Relaxed surfaces of Ti6B11Tl (P-6m2)

Miller indices refer to the conventional cell with roughly a = 3.0 Å, c = 43.0 Å. A slab's termination, or an adsorbate's site, needn't be the most stable one. Unless it was free, the lattice is the bulk crystal's, which may come from another functional.

A (10-14) slab (88 B, 48 Ti and 8 Tl atoms), relaxed in r2SCAN with the first 69 atoms held:
144
Lattice="3.0425 0 0 0 44.2982 0 0 0 28.051" pbc="T T F"
B 1.521 3.527 11.645
B 0 0.197 11.733
Ti 0 29.613 11.705
Ti 0 8.416 11.938
B 0 37.833 11.91
B 1.521 34.502 11.998
B 1.521 13.333 12.238
B 1.521 27.838 12.174
Ti 1.521 42.725 12.204
Tl 0 17.381 12.326
B 0 24.487 12.258
B 1.521 6.65 12.41
B 0 3.319 12.498
Ti 0 32.73 12.468
Ti 0 11.551 12.706
Ti 1.521 22.801 12.749
B 0 40.955 12.675
B 1.521 37.624 12.763
B 1.521 30.962 12.939
Ti 1.521 1.547 12.968
Tl 0 20.23 13.023
B 0 27.628 13.027
B 1.521 9.773 13.175
Ti 0 35.855 13.234
B 0 6.441 13.263
B 0 44.077 13.439
Ti 0 14.602 13.453
Ti 1.521 25.851 13.496
B 1.521 40.746 13.528
Ti 1.521 4.672 13.734
B 1.521 34.084 13.704
B 0 30.752 13.792
B 1.521 12.906 13.942
B 0 9.566 14.028
B 0 24.079 13.966
Ti 0 38.975 13.998
B 0 2.901 14.204
Ti 1.521 28.986 14.264
B 1.521 43.868 14.292
Ti 1.521 7.789 14.497
B 1.521 37.206 14.469
B 0 33.875 14.557
B 0 27.211 14.733
B 0 12.706 14.797
B 1.521 23.86 14.817
Ti 0 42.098 14.763
Tl 1.521 16.754 14.885
B 0 6.023 14.969
Ti 1.521 32.103 15.028
B 1.521 2.692 15.057
B 1.521 40.328 15.234
Ti 1.521 10.924 15.265
Ti 0 22.174 15.308
B 0 36.997 15.322
Ti 0 0.92 15.527
B 0 30.335 15.499
Tl 1.521 19.603 15.583
B 1.521 27.001 15.586
B 0 9.146 15.734
B 1.521 5.814 15.822
Ti 1.521 35.228 15.793
Ti 1.521 13.975 16.012
B 1.521 43.45 15.998
Ti 0 25.224 16.055
B 0 40.119 16.087
Ti 0 4.045 16.293
B 0 33.457 16.263
B 1.521 30.125 16.352
B 0 12.279 16.501
Ti 0 33.877 7.505
B 1.521 32.282 7.892
B 0 42.125 7.856
B 1.521 10.881 8.319
Ti 0 37.024 8.267
B 1.521 42.003 8.365
B 0 31.929 8.593
B 1.521 35.31 8.587
B 0 10.705 8.805
Ti 0 40.205 8.954
B 1.521 14.111 9.114
Ti 1.521 30.193 9.206
B 1.521 38.424 9.328
B 0 35.09 9.45
Ti 1.521 8.909 9.45
B 0 14.043 9.637
B 0 28.557 9.667
Ti 0 43.318 9.718
B 0 7.297 9.928
Ti 1.521 33.351 9.958
B 1.521 41.571 10.119
Ti 1.521 12.159 10.162
B 0 38.234 10.19
B 1.521 28.192 10.373
B 0 31.556 10.366
Ti 0 2.145 10.573
B 1.521 6.975 10.631
B 0 10.352 10.583
Ti 1.521 36.465 10.683
B 1.521 0.431 10.874
Ti 1.521 15.251 10.972
Ti 0 26.452 11.015
B 0 41.363 10.969
Ti 0 5.312 11.246
B 1.521 31.355 11.224
B 0 34.707 11.169
B 0 13.554 11.382
Ti 1.521 39.588 11.449
B 1.521 10.165 11.454
B 1.521 24.798 11.494
B 1.521 23.463 16.549
Ti 1.521 38.394 16.47
B 1.521 8.946 16.602
B 1.521 2.304 16.776
Ti 0 28.421 16.758
B 1.521 33.308 16.847
B 0 43.229 16.855
Ti 0 7.149 16.985
B 0 36.647 17.107
Ti 1.521 41.476 17.228
B 1.521 12.06 17.369
B 0 23.237 17.411
B 1.521 26.644 17.388
B 0 2.118 17.646
B 1.521 5.488 17.603
B 1.521 36.47 17.612
Ti 0 10.341 17.673
Tl 0 16.078 17.741
Ti 1.521 21.529 17.865
Ti 1.521 0.321 18.069
B 0 26.285 18.093
B 0 5.167 18.304
Ti 0 13.354 18.527
Tl 0 18.921 18.466
Ti 1.521 24.645 18.559
B 0 42.747 18.6
Ti 1.521 3.553 18.783
B 1.521 42.673 19.123
B 0 22.879 19.185
B 0 1.759 19.425
B 1.521 1.578 19.912
B 1.521 22.491 19.899
Ti 0 21.012 20.444
Tl 1.521 15.169 20.605
Tl 1.521 18.294 21.42

A (10-13) slab (88 B, 48 Ti and 8 Tl atoms), relaxed in r2SCAN with the first 63 atoms held:
144
Lattice="3.0425 0 0 1.5212 43.7462 0 0 0 27.6277" pbc="T T F"
B 1.521 35.837 11.639
Ti 3.042 40.737 11.647
B 3.042 1.892 11.654
Tl 3.042 21.966 11.77
Ti 1.521 27.606 11.913
B 3.042 32.516 11.922
B 1.521 8.374 11.952
Ti 3.042 13.284 11.961
Ti 1.521 0.153 12.228
B 3.042 5.053 12.235
B 1.521 38.998 12.22
B 1.521 11.537 12.533
Ti 3.042 16.373 12.529
B 3.042 25.864 12.486
Ti 1.521 30.78 12.496
B 3.042 35.678 12.503
Ti 1.521 3.313 12.808
B 3.042 8.215 12.816
B 1.521 42.159 12.801
B 1.521 14.708 13.116
B 3.042 29.036 13.069
Ti 1.521 33.937 13.076
B 3.042 38.839 13.084
B 1.521 25.695 13.348
B 3.042 1.574 13.382
Ti 1.521 6.477 13.389
B 3.042 11.379 13.397
B 3.042 32.199 13.65
Ti 1.521 37.101 13.658
B 3.042 42.001 13.665
Tl 1.521 18.606 13.832
Ti 3.042 24.04 13.937
B 1.521 28.875 13.932
B 3.042 4.736 13.963
Ti 1.521 9.633 13.969
B 3.042 14.559 13.981
B 1.521 1.416 14.246
B 3.042 35.36 14.231
Ti 1.521 40.261 14.238
Tl 1.521 21.49 14.362
B 3.042 7.898 14.543
Ti 3.042 27.13 14.505
B 1.521 32.039 14.514
Ti 1.521 12.808 14.553
B 1.521 4.577 14.826
B 3.042 38.522 14.812
Ti 1.521 43.423 14.819
B 3.042 11.06 15.124
Ti 1.521 15.897 15.12
B 1.521 25.388 15.078
Ti 3.042 30.304 15.088
B 1.521 35.202 15.095
Ti 3.042 2.836 15.4
B 1.521 7.739 15.407
B 3.042 41.683 15.392
B 3.042 14.232 15.707
B 1.521 28.56 15.66
Ti 3.042 33.461 15.668
B 1.521 38.363 15.675
B 3.042 25.219 15.94
B 1.521 1.098 15.973
Ti 3.042 6.001 15.981
B 1.521 10.903 15.989
B 1.521 12.355 7.633
B 3.042 12.203 8.13
B 1.521 15.604 8.227
B 3.042 2.455 8.501
B 3.042 15.581 8.752
Ti 1.521 10.453 8.882
B 1.521 2.368 9.01
Ti 1.521 41.105 9.199
Ti 1.521 13.728 9.396
B 3.042 8.884 9.459
Ti 3.042 0.604 9.71
B 3.042 39.529 9.683
B 3.042 11.948 9.925
Ti 1.521 16.884 10.017
B 1.521 8.599 10.171
B 1.521 26.256 10.173
B 3.042 42.602 10.187
Ti 3.042 3.77 10.296
B 1.521 39.237 10.419
B 3.042 15.205 10.521
Ti 3.042 34.33 10.645
Tl 3.042 19.27 10.702
B 3.042 26.098 10.685
B 1.521 29.466 10.725
B 1.521 2.05 10.789
B 1.521 11.819 10.802
Ti 3.042 6.966 10.875
B 1.521 32.764 11.118
Ti 3.042 37.593 11.138
B 1.521 42.449 11.058
B 3.042 29.398 11.277
B 1.521 5.221 11.374
Ti 3.042 10.096 11.43
B 1.521 15.03 11.386
Ti 1.521 24.47 11.416
B 1.521 31.724 16.249
Ti 3.042 36.618 16.193
B 1.521 41.528 16.261
Ti 3.042 9.132 16.495
B 3.042 28.387 16.499
B 1.521 4.28 16.554
B 1.521 14.061 16.584
Ti 1.521 23.553 16.578
Tl 3.042 18.057 16.726
B 3.042 0.945 16.838
B 1.521 34.894 16.828
Ti 3.042 39.768 16.813
Ti 3.042 12.362 16.99
Ti 1.521 26.646 17.092
B 3.042 31.555 17.102
B 1.521 7.509 17.216
Tl 3.042 20.933 17.236
Ti 3.042 42.985 17.323
B 3.042 4.13 17.428
B 1.521 38.064 17.435
Ti 1.521 29.803 17.624
Ti 3.042 15.393 17.686
B 3.042 24.913 17.686
B 3.042 34.753 17.702
Ti 1.521 2.401 17.903
B 3.042 7.226 17.929
B 1.521 41.241 18.051
B 3.042 28.085 18.239
B 3.042 37.82 18.185
Ti 1.521 32.953 18.251
Ti 1.521 5.618 18.497
B 1.521 24.762 18.571
B 3.042 41.123 18.561
Ti 1.521 36.255 18.743
B 3.042 31.237 18.872
Ti 3.042 23.098 19.088
B 1.521 27.925 19.11
B 3.042 3.813 19.215
Ti 3.042 26.213 19.548
B 3.042 34.466 19.5
Tl 1.521 17.384 19.63
B 1.521 30.972 19.628
B 1.521 3.728 19.712
B 1.521 34.347 19.992
Ti 3.042 29.404 20.11
Tl 1.521 20.561 20.203

A (10-16) slab (110 B, 60 Ti and 10 Tl atoms), relaxed in r2SCAN with the first 67 atoms held:
180
Lattice="3.0425 0 0 0 45.8386 0 0 0 27.1572" pbc="T T F"
B 0 1.793 11.262
Ti 0 6.921 11.274
B 0 12.068 11.294
B 1.521 5.114 11.546
B 1.521 40.689 11.518
Ti 1.521 45.819 11.531
B 0 33.746 11.774
Ti 0 38.877 11.788
B 0 44.009 11.802
B 1.521 26.8 12.029
Ti 1.521 31.933 12.043
B 1.521 11.775 12.122
B 1.521 37.066 12.058
Ti 0 24.983 12.296
B 0 30.123 12.314
B 0 4.811 12.37
Ti 0 9.951 12.388
Ti 1.521 3 12.641
B 1.521 23.169 12.566
B 1.521 43.706 12.626
B 1.521 8.132 12.655
Tl 0 15.788 12.661
B 0 1.188 12.91
B 0 36.763 12.882
Ti 0 41.895 12.896
B 1.521 29.82 13.138
Ti 1.521 34.953 13.153
B 1.521 40.083 13.166
B 0 22.856 13.387
Ti 0 28.012 13.41
B 0 33.14 13.422
B 0 7.831 13.48
Ti 0 12.899 13.471
B 1.521 0.885 13.735
Ti 1.521 6.013 13.748
Tl 0 18.54 13.672
Ti 1.521 21.126 13.686
B 1.521 26.196 13.678
B 1.521 11.159 13.767
B 0 4.205 14.019
B 0 39.78 13.991
Ti 0 44.911 14.004
B 1.521 32.837 14.247
Ti 1.521 37.968 14.261
B 1.521 43.1 14.275
B 0 25.891 14.502
Ti 0 31.025 14.516
B 0 36.157 14.531
B 0 10.866 14.595
B 1.521 3.903 14.844
Ti 1.521 24.074 14.77
B 1.521 29.214 14.787
Ti 1.521 9.043 14.861
B 0 22.26 15.039
Ti 0 2.092 15.114
B 0 7.223 15.128
Tl 1.521 14.879 15.134
B 0 42.798 15.099
B 1.521 0.279 15.384
B 1.521 35.855 15.355
Ti 1.521 40.987 15.37
B 0 28.911 15.611
Ti 0 34.044 15.626
B 0 39.175 15.64
B 1.521 21.948 15.86
Ti 1.521 27.104 15.883
B 1.521 32.232 15.896
Tl 0 17.488 6.964
Ti 0 26.689 7.502
B 0 31.79 7.628
B 1.521 25.056 7.712
Ti 1.521 4.698 7.831
Tl 0 20.563 7.757
B 1.521 45.398 7.769
B 0 3.106 8.045
B 1.521 9.801 7.973
B 0 38.451 8.026
Ti 0 43.754 7.99
B 1.521 31.598 8.11
Ti 1.521 36.808 8.255
B 1.521 42.063 8.299
B 0 24.638 8.369
B 0 9.619 8.456
Ti 0 14.61 8.499
Ti 0 29.749 8.546
B 0 35.072 8.566
B 1.521 2.657 8.706
B 1.521 27.969 8.729
Ti 1.521 22.941 8.761
Ti 1.521 7.762 8.881
B 1.521 13.088 8.887
B 0 41.607 8.937
Ti 0 0.839 9.013
B 0 5.988 9.061
B 1.521 34.696 9.242
Ti 1.521 39.752 9.254
B 1.521 44.897 9.382
B 0 12.703 9.617
B 0 27.67 9.561
Ti 0 32.88 9.57
B 0 37.964 9.641
B 1.521 31.031 9.827
B 1.521 5.686 9.89
Ti 1.521 10.876 9.919
Tl 1.521 16.772 9.874
Ti 1.521 25.888 9.875
B 0 24.067 10.089
Ti 0 3.9 10.213
B 0 9.037 10.166
B 0 44.597 10.183
B 1.521 2.066 10.415
B 1.521 37.672 10.441
Ti 1.521 42.792 10.472
Tl 1.521 19.567 10.742
B 0 30.725 10.656
Ti 0 35.866 10.73
B 0 40.973 10.66
B 1.521 23.766 10.908
Ti 1.521 28.905 10.939
B 1.521 34.064 10.945
B 1.521 8.737 10.997
Ti 1.521 13.832 11.022
Ti 0 22.041 11.187
B 0 27.105 11.227
B 1.521 6.917 15.93
Ti 1.521 11.994 16.021
Ti 0 20.188 16.128
Ti 0 5.118 16.217
B 0 10.245 16.238
B 0 25.289 16.161
B 0 45.799 16.212
Tl 1.521 17.548 16.407
Ti 1.521 43.997 16.427
B 1.521 3.298 16.501
B 1.521 38.89 16.497
B 0 31.959 16.742
Ti 0 37.071 16.685
B 0 42.192 16.716
Ti 1.521 30.126 16.944
B 1.521 24.985 16.989
B 1.521 35.267 16.974
B 1.521 9.937 17.059
Ti 0 23.146 17.241
B 0 2.991 17.329
Ti 0 8.129 17.284
B 0 28.341 17.267
B 1.521 21.322 17.539
B 1.521 41.899 17.516
Ti 1.521 1.143 17.587
B 1.521 6.346 17.596
B 0 34.967 17.775
Ti 0 40.111 17.903
B 0 45.167 17.915
Tl 0 13.954 18.136
B 1.521 28.038 18.095
Ti 1.521 33.186 18.145
B 1.521 38.257 18.22
B 0 20.912 18.257
Ti 0 26.263 18.274
B 0 6.048 18.426
Ti 0 11.037 18.359
B 0 31.368 18.451
Ti 1.521 4.269 18.612
B 1.521 44.791 18.592
Ti 1.521 19.406 18.667
B 1.521 24.408 18.702
B 1.521 9.373 18.797
B 0 37.8 18.859
Ti 0 43.055 18.903
B 0 2.422 19.046
B 1.521 30.919 19.112
B 1.521 41.412 19.132
B 0 24.231 19.187
Ti 1.521 36.11 19.167
Tl 0 16.793 19.253
Ti 0 29.328 19.326
B 0 8.959 19.45
B 0 34.466 19.388
B 1.521 2.229 19.529
Ti 1.521 7.318 19.657

A (10-15) slab (110 B, 60 Ti and 10 Tl atoms), relaxed in r2SCAN with the first 117 atoms held:
180
Lattice="3.0425 0 0 1.5212 44.9979 0 0 0 31.2371" pbc="T T F"
B 3.042 8.697 11.687
B 3.042 26.787 11.714
B 1.521 12.036 11.791
B 1.521 30.12 11.817
Ti 1.521 41.907 11.751
B 1.521 36.782 12.019
Ti 1.521 6.897 12.054
Ti 1.521 24.986 12.082
B 3.042 40.112 12.12
B 1.521 1.776 12.323
B 3.042 5.106 12.424
Ti 3.042 34.989 12.389
B 3.042 23.19 12.45
B 3.042 11.789 12.633
B 3.042 29.863 12.656
Ti 1.521 44.978 12.692
B 1.521 33.194 12.758
Ti 1.521 9.983 12.999
Tl 1.521 15.825 12.951
Ti 1.521 28.073 13.027
B 1.521 39.855 12.96
B 3.042 43.186 13.062
B 1.521 4.85 13.264
B 1.521 22.923 13.287
Ti 3.042 38.061 13.329
B 3.042 8.181 13.366
B 3.042 26.274 13.394
Ti 3.042 3.057 13.634
B 3.042 32.937 13.598
Ti 3.042 21.212 13.682
B 1.521 36.267 13.699
Tl 1.521 18.63 13.809
Ti 1.521 12.986 13.919
B 1.521 42.929 13.901
B 1.521 1.261 14.003
Ti 1.521 31.141 13.966
B 1.521 7.926 14.206
B 1.521 26.015 14.234
B 3.042 11.265 14.31
B 3.042 29.349 14.336
Ti 3.042 41.135 14.271
B 3.042 36.01 14.539
Ti 3.042 6.125 14.573
Ti 3.042 24.215 14.601
B 1.521 39.341 14.64
B 3.042 1.004 14.842
B 1.521 4.335 14.944
Ti 1.521 34.218 14.908
B 1.521 22.419 14.97
B 1.521 11.017 15.153
B 1.521 29.091 15.176
Ti 3.042 44.207 15.211
B 3.042 32.423 15.277
Ti 3.042 9.211 15.518
Tl 3.042 15.054 15.47
Ti 3.042 27.301 15.546
B 3.042 39.084 15.48
B 1.521 42.414 15.581
B 3.042 4.078 15.784
B 3.042 22.152 15.807
Ti 1.521 37.289 15.849
B 1.521 7.41 15.885
B 1.521 25.502 15.914
B 1.521 32.165 16.117
Ti 1.521 2.285 16.153
Ti 1.521 20.44 16.201
B 3.042 35.496 16.218
Tl 3.042 17.858 16.329
Ti 3.042 12.215 16.438
B 3.042 42.157 16.421
B 3.042 0.49 16.522
Ti 3.042 30.37 16.486
B 3.042 7.154 16.726
B 1.521 10.494 16.83
B 3.042 25.244 16.753
Ti 1.521 40.364 16.79
B 1.521 28.577 16.855
Ti 1.521 5.354 17.093
Ti 1.521 23.444 17.121
B 1.521 35.239 17.058
B 3.042 38.569 17.159
B 1.521 0.233 17.362
Ti 3.042 33.446 17.428
B 3.042 3.564 17.463
B 3.042 21.647 17.489
B 3.042 10.246 17.672
B 3.042 28.32 17.695
Ti 1.521 43.435 17.731
B 1.521 31.651 17.797
Ti 1.521 8.44 18.038
Tl 1.521 14.283 17.99
B 1.521 38.312 17.999
Ti 1.521 26.53 18.066
B 3.042 41.643 18.1
B 1.521 3.307 18.303
B 1.521 21.381 18.326
B 3.042 6.638 18.405
B 3.042 24.731 18.433
Ti 3.042 36.518 18.368
B 3.042 31.394 18.636
Ti 3.042 1.514 18.673
Ti 3.042 19.669 18.72
B 1.521 34.724 18.738
Tl 1.521 17.087 18.848
B 1.521 41.386 18.94
Ti 1.521 11.443 18.957
Ti 1.521 29.599 19.005
B 3.042 44.716 19.041
B 1.521 6.383 19.245
B 3.042 9.722 19.349
B 1.521 24.472 19.273
Ti 3.042 39.592 19.31
B 3.042 27.806 19.375
Ti 3.042 4.582 19.612
Ti 3.042 22.672 19.64
B 3.042 34.467 19.577
B 1.521 37.798 19.679
Ti 3.042 36.414 7.5
B 1.521 34.802 7.802
Ti 3.042 39.535 8.428
B 3.042 34.409 8.485
B 3.042 9.562 8.584
B 1.521 37.799 8.657
Ti 1.521 32.64 8.997
B 1.521 9.359 9.059
B 3.042 30.99 9.372
Ti 3.042 42.628 9.358
B 3.042 37.524 9.506
Ti 3.042 7.535 9.609
B 3.042 12.738 9.564
B 1.521 40.885 9.581
Ti 1.521 35.757 9.915
B 1.521 5.894 9.983
B 1.521 12.641 10.083
B 1.521 30.589 10.053
B 3.042 33.93 10.231
Ti 1.521 0.702 10.314
B 3.042 40.619 10.436
Ti 3.042 10.73 10.499
B 1.521 43.955 10.519
Ti 3.042 28.806 10.576
B 3.042 5.53 10.668
B 1.521 8.912 10.816
Ti 1.521 38.825 10.812
B 1.521 27.164 10.966
B 1.521 33.687 11.077
Ti 1.521 3.834 11.178
B 3.042 37.036 11.201
B 3.042 43.696 11.377
B 3.042 2.014 11.466
Ti 3.042 13.773 11.486
Ti 3.042 31.912 11.49
B 1.521 44.505 19.911
B 1.521 20.886 20.026
B 1.521 2.879 20.065
B 1.521 27.425 20.123
B 1.521 9.453 20.205
Ti 3.042 42.717 20.223
B 3.042 37.605 20.253
Ti 3.042 7.716 20.406
Ti 3.042 25.787 20.521
B 1.521 40.879 20.687
B 3.042 2.517 20.753
Tl 3.042 13.453 20.791
B 3.042 20.606 20.873
Ti 1.521 0.88 21.125
B 1.521 24.001 21.051
Ti 1.521 18.873 21.234
B 3.042 40.731 21.217
Ti 3.042 10.685 21.43
Tl 3.042 16.26 21.686
B 3.042 23.602 21.737
B 1.521 44.055 21.667
Ti 1.521 21.942 22.109
B 3.042 43.857 22.144
B 3.042 20.146 22.617
B 1.521 19.725 23.317
Tl 1.521 12.401 23.589
Ti 3.042 18.237 23.804
Tl 1.521 15.472 24.57

A (10-14) slab (88 B, 48 Ti and 8 Tl atoms), relaxed in r2SCAN with the first 81 atoms held:
144
Lattice="3.0425 0 0 0 44.2982 0 0 0 28.8785" pbc="T T F"
Tl 0 18.635 11.619
B 0 25.741 11.551
B 1.521 7.904 11.703
B 0 4.572 11.792
Ti 0 33.984 11.762
Ti 0 12.805 12
Ti 1.521 24.054 12.042
B 0 42.209 11.968
B 1.521 38.878 12.056
B 1.521 32.215 12.233
Ti 1.521 2.801 12.262
Tl 0 21.484 12.317
B 0 28.881 12.321
B 1.521 11.027 12.468
Ti 0 37.109 12.527
B 0 7.695 12.556
B 0 1.032 12.733
Ti 0 15.856 12.747
Ti 1.521 27.105 12.79
B 1.521 42 12.821
Ti 1.521 5.926 13.027
B 1.521 35.338 12.998
B 0 32.006 13.086
B 1.521 14.16 13.236
B 0 10.82 13.322
B 0 25.333 13.26
Ti 0 40.229 13.292
B 0 4.154 13.498
B 1.521 0.823 13.586
Ti 1.521 30.24 13.558
Ti 1.521 9.043 13.791
B 1.521 38.46 13.763
B 0 35.129 13.851
B 0 28.465 14.027
B 0 13.96 14.091
B 1.521 25.114 14.111
Ti 0 43.352 14.057
Tl 1.521 18.008 14.178
B 0 7.277 14.263
Ti 1.521 33.357 14.321
B 1.521 3.945 14.351
B 1.521 41.582 14.527
Ti 1.521 12.178 14.559
Ti 0 23.427 14.602
B 0 38.251 14.616
Ti 0 2.174 14.821
B 0 31.588 14.792
Tl 1.521 20.857 14.876
B 1.521 28.254 14.88
B 0 10.4 15.028
B 1.521 7.068 15.116
Ti 1.521 36.482 15.087
B 1.521 0.405 15.292
Ti 1.521 15.229 15.306
Ti 0 26.478 15.349
B 0 41.373 15.38
Ti 0 5.299 15.587
B 1.521 31.379 15.645
B 0 34.711 15.557
B 0 13.533 15.795
B 1.521 24.706 15.819
B 1.521 10.193 15.881
Ti 1.521 39.602 15.851
B 0 0.197 16.145
B 1.521 3.527 16.057
Ti 0 29.613 16.117
B 0 37.833 16.322
Ti 0 8.416 16.35
B 1.521 34.502 16.41
B 1.521 27.838 16.586
Ti 1.521 42.725 16.616
B 1.521 13.333 16.65
Tl 0 17.381 16.738
B 0 24.487 16.67
B 1.521 6.65 16.822
B 0 3.319 16.91
Ti 0 32.73 16.88
Ti 0 11.551 17.118
B 0 40.955 17.087
Ti 1.521 22.801 17.161
B 1.521 37.624 17.175
B 1.521 12.123 7.622
B 0 11.945 8.109
B 1.521 15.35 8.404
Ti 1.521 10.154 8.762
B 0 15.285 8.929
B 0 8.55 9.239
Ti 1.521 13.4 9.46
B 1.521 42.716 9.683
Ti 0 3.351 9.846
B 1.521 8.225 9.935
B 0 11.591 9.888
B 1.521 1.748 10.219
B 0 42.576 10.178
Ti 1.521 16.492 10.265
Ti 0 6.555 10.54
B 0 14.8 10.675
B 1.521 11.41 10.756
Ti 1.521 40.753 10.81
B 1.521 4.772 10.93
B 0 1.443 10.973
B 1.521 25.912 10.986
Ti 0 9.651 11.278
B 0 39.151 11.294
B 1.521 14.576 11.528
Ti 1.521 44.001 11.502
B 1.521 29.032 11.737
Ti 1.521 1.526 17.377
B 0 27.617 17.414
B 1.521 30.966 17.361
B 0 6.377 17.582
Ti 0 35.865 17.6
Tl 0 20.142 17.729
Ti 0 14.641 17.797
Ti 1.521 25.844 17.903
B 1.521 40.753 17.949
B 0 44.083 17.905
Ti 1.521 4.774 18.067
B 1.521 34.107 18.123
B 0 30.748 18.205
Ti 0 38.97 18.339
B 0 24.07 18.384
Ti 1.521 28.965 18.621
B 0 2.952 18.7
B 1.521 43.779 18.658
B 1.521 37.295 18.947
B 0 33.908 18.988
Ti 0 42.176 19.032
B 0 27.214 19.132
B 1.521 2.813 19.195
B 1.521 23.865 19.253
Ti 1.521 32.085 19.434
B 0 36.964 19.642
Tl 1.521 16.583 19.728
Ti 0 22.19 19.693
B 1.521 27 19.994
B 0 30.328 19.952
Ti 1.521 35.356 20.115
Ti 0 25.261 20.32
Tl 1.521 19.621 20.637
B 1.521 30.016 20.689
B 0 33.53 20.764
Ti 0 28.422 21.076
B 1.521 33.396 21.252

A (10-15) slab (110 B, 60 Ti and 10 Tl atoms), relaxed in r2SCAN with the first 124 atoms held:
180
Lattice="3.0425 0 0 1.5212 44.9979 0 0 0 31.9968" pbc="T T F"
Ti 1.521 2.295 11.715
B 1.521 14.103 11.656
B 3.042 35.508 11.781
Ti 3.042 12.297 12.022
Tl 3.042 18.14 11.974
B 3.042 42.169 11.983
B 3.042 0.502 12.084
B 3.042 7.164 12.287
B 3.042 25.238 12.31
B 1.521 10.496 12.389
B 1.521 28.588 12.417
Ti 1.521 40.375 12.352
B 1.521 35.251 12.62
Ti 1.521 5.371 12.657
Ti 1.521 23.526 12.705
B 3.042 38.582 12.722
Tl 3.042 20.944 12.832
B 1.521 0.245 12.924
Ti 3.042 15.3 12.942
B 3.042 3.575 13.026
Ti 3.042 33.456 12.989
B 3.042 10.24 13.229
B 1.521 13.579 13.333
B 3.042 28.329 13.257
Ti 1.521 43.449 13.294
B 1.521 31.663 13.359
Ti 1.521 8.439 13.596
Ti 1.521 26.529 13.624
B 1.521 38.324 13.562
B 3.042 41.655 13.663
B 1.521 3.318 13.865
Ti 3.042 36.532 13.931
B 3.042 6.649 13.967
B 3.042 24.733 13.993
Ti 3.042 1.523 14.234
B 3.042 13.332 14.176
B 3.042 31.405 14.199
B 1.521 34.737 14.3
Ti 1.521 11.526 14.541
Tl 1.521 17.368 14.493
B 1.521 41.398 14.503
Ti 1.521 29.616 14.569
B 3.042 44.729 14.604
B 1.521 6.393 14.807
B 1.521 24.466 14.829
B 3.042 9.724 14.908
B 3.042 27.817 14.937
Ti 3.042 39.604 14.872
B 3.042 34.48 15.14
Ti 3.042 4.599 15.176
Ti 3.042 22.755 15.224
B 1.521 37.81 15.241
Tl 1.521 20.173 15.352
B 1.521 44.471 15.444
B 1.521 2.804 15.545
Ti 1.521 14.529 15.461
Ti 1.521 32.684 15.509
B 1.521 9.469 15.749
B 1.521 27.558 15.776
Ti 3.042 42.678 15.813
B 3.042 12.808 15.852
B 3.042 30.892 15.878
Ti 3.042 7.668 16.116
Ti 3.042 25.758 16.143
B 3.042 37.553 16.081
B 1.521 40.884 16.182
B 3.042 2.547 16.385
B 1.521 5.878 16.486
B 1.521 23.961 16.512
Ti 1.521 35.76 16.451
B 1.521 12.56 16.695
B 1.521 30.634 16.718
Ti 1.521 0.752 16.754
B 3.042 33.965 16.82
Tl 3.042 16.597 17.013
B 3.042 40.626 17.022
Ti 3.042 10.754 17.061
Ti 3.042 28.844 17.089
B 1.521 43.957 17.123
B 3.042 5.621 17.326
B 3.042 23.695 17.349
B 1.521 8.953 17.428
Ti 1.521 38.832 17.391
B 1.521 27.045 17.456
Ti 1.521 3.828 17.696
Ti 1.521 21.983 17.743
B 1.521 33.708 17.659
B 3.042 37.039 17.761
Tl 3.042 19.401 17.871
Ti 3.042 13.758 17.98
Ti 3.042 31.913 18.028
B 3.042 43.7 17.963
B 3.042 2.033 18.064
B 3.042 8.697 18.268
B 3.042 26.787 18.296
Ti 1.521 41.907 18.333
B 1.521 12.036 18.372
B 1.521 30.12 18.398
Ti 1.521 6.897 18.635
B 1.521 36.782 18.6
Ti 1.521 24.986 18.663
B 3.042 40.112 18.702
B 1.521 1.776 18.904
B 3.042 5.106 19.006
B 3.042 23.19 19.031
Ti 3.042 34.989 18.97
B 3.042 11.789 19.215
B 3.042 29.863 19.237
B 1.521 33.194 19.339
Ti 1.521 44.978 19.273
Tl 1.521 15.825 19.532
B 1.521 39.855 19.541
Ti 1.521 9.983 19.58
Ti 1.521 28.073 19.608
B 3.042 43.186 19.643
B 1.521 4.85 19.845
B 1.521 22.923 19.868
Ti 3.042 38.061 19.911
B 3.042 26.274 19.976
Ti 3.042 3.057 20.215
B 3.042 32.937 20.179
Ti 3.042 21.212 20.263
B 1.521 36.267 20.28
Tl 1.521 18.63 20.391
B 1.521 11.897 7.617
B 3.042 11.677 8.088
B 3.042 4.968 8.253
Ti 1.521 9.848 8.643
B 1.521 15.044 8.586
B 1.521 4.791 8.729
B 3.042 8.228 9.016
B 3.042 14.959 9.107
Ti 3.042 2.928 9.266
Ti 1.521 13.044 9.532
B 1.521 1.289 9.639
B 1.521 7.898 9.733
B 3.042 11.212 9.844
Ti 3.042 41.032 9.976
Ti 3.042 6.138 10.157
B 3.042 0.926 10.326
B 1.521 39.414 10.264
B 1.521 4.313 10.478
Ti 1.521 16.092 10.509
B 1.521 10.985 10.704
B 3.042 14.372 10.814
Ti 3.042 44.214 10.845
B 3.042 39.024 10.961
Ti 3.042 9.2 11.127
B 1.521 42.415 11.126
B 3.042 4.064 11.335
B 1.521 7.416 11.454
Ti 1.521 37.239 11.469
B 1.521 25.446 11.754
Ti 1.521 13.008 20.443
B 1.521 42.877 20.389
Ti 1.521 31.145 20.505
B 1.521 26.017 20.792
Ti 3.042 41.243 20.775
B 3.042 29.371 20.919
B 3.042 35.917 21.043
Ti 3.042 24.218 21.178
B 1.521 39.395 21.313
Ti 1.521 34.258 21.415
B 1.521 22.423 21.557
B 1.521 29.128 21.764
B 3.042 39.225 21.801
B 3.042 32.476 21.947
Ti 3.042 27.306 22.078
Tl 3.042 14.849 22.409
B 3.042 22.165 22.414
B 1.521 25.529 22.486
B 1.521 32.073 22.624
Ti 1.521 20.448 22.702
Ti 3.042 30.419 22.994
Tl 3.042 17.83 23.312
B 3.042 25.259 23.337
B 1.521 28.649 23.507
Ti 1.521 23.51 23.555
B 3.042 28.253 24.192
Ti 1.521 26.647 24.492
